Relaxed point defects in Al2Zn3Se6 (C2)

Each is one defect in a periodic cell, named by the atoms that it adds and removes. Nearby atoms may have rearranged, and its site needn't be the most stable one. Unless it was free, the lattice is the bulk crystal's, which may come from another functional.

One Se vacancy (Al12Se35Zn18), relaxed in r2SCAN+rVV10:
65
Lattice="8.4156 8.2151 0.0165 8.4156 -8.2151 0.0165 22.4784 0 -11.075" pbc="T T T"
Zn 25.247 -2.658 -11.054
Al 22.47 -0.04 -11.049
Al 28.057 -0.019 -11.042
Zn 30.909 2.616 -11.028
Zn 36.445 2.63 -11.023
Zn 25.327 2.674 -11.014
Al 33.692 -0.308 -10.721
Se 23.87 -4.124 -9.611
Se 29.439 -4.12 -9.57
Se 21 -1.253 -9.641
Se 26.587 -1.235 -9.64
Se 23.888 1.296 -9.602
Se 29.485 1.264 -9.575
Se 26.659 4.156 -9.606
Se 26.726 -6.938 -9.517
Zn 25.123 6.189 -8.782
Al 25.272 -5.546 -8.255
Zn 22.455 -2.585 -8.269
Al 28.042 2.695 -8.285
Zn 28.026 -2.543 -8.236
Al 22.517 2.713 -8.248
Se 23.918 4.281 -7.1
Se 23.827 -6.961 -6.972
Se 21.052 1.311 -6.974
Se 26.623 1.306 -6.959
Se 21.037 -4.122 -6.929
Se 26.647 -4.102 -6.895
Se 18.246 -1.272 -6.949
Se 23.922 -1.236 -6.921
Se 29.521 -1.224 -6.908
Zn 14.076 -2.654 -5.559
Zn 25.221 2.785 -5.592
Zn 19.598 -2.673 -5.517
Zn 25.243 -2.632 -5.475
Al 16.837 -0.053 -5.513
Al 22.449 -0.022 -5.512
Zn 14.005 2.634 -5.52
Zn 19.662 2.674 -5.5
Al 19.625 8.202 -5.512
Se 15.463 -6.876 -4.118
Se 12.651 -4.09 -4.093
Se 9.753 -1.22 -4.09
Se 15.366 -1.247 -4.076
Se 20.962 -1.239 -4.105
Se 18.261 1.281 -4.056
Se 15.427 4.084 -4.086
Se 18.254 -4.173 -4.035
Se 12.64 1.246 -4.039
Zn 13.983 5.612 -2.764
Al 14.042 -5.533 -2.748
Zn 16.846 -2.596 -2.74
Zn 11.264 -2.524 -2.747
Al 11.186 2.556 -2.657
Al 16.832 2.657 -2.738
Se 12.6 -6.928 -1.437
Se 9.835 -4.109 -1.401
Se 7.066 -1.211 -1.424
Se 18.292 -1.233 -1.376
Se 15.404 1.288 -1.4
Se 7.047 4.065 -1.399
Se 12.586 4.077 -1.384
Se 12.687 -1.232 -1.315
Se 9.855 1.127 -1.23
Zn 8.116 -2.919 -0.196
Zn 14.048 -2.701 0.027
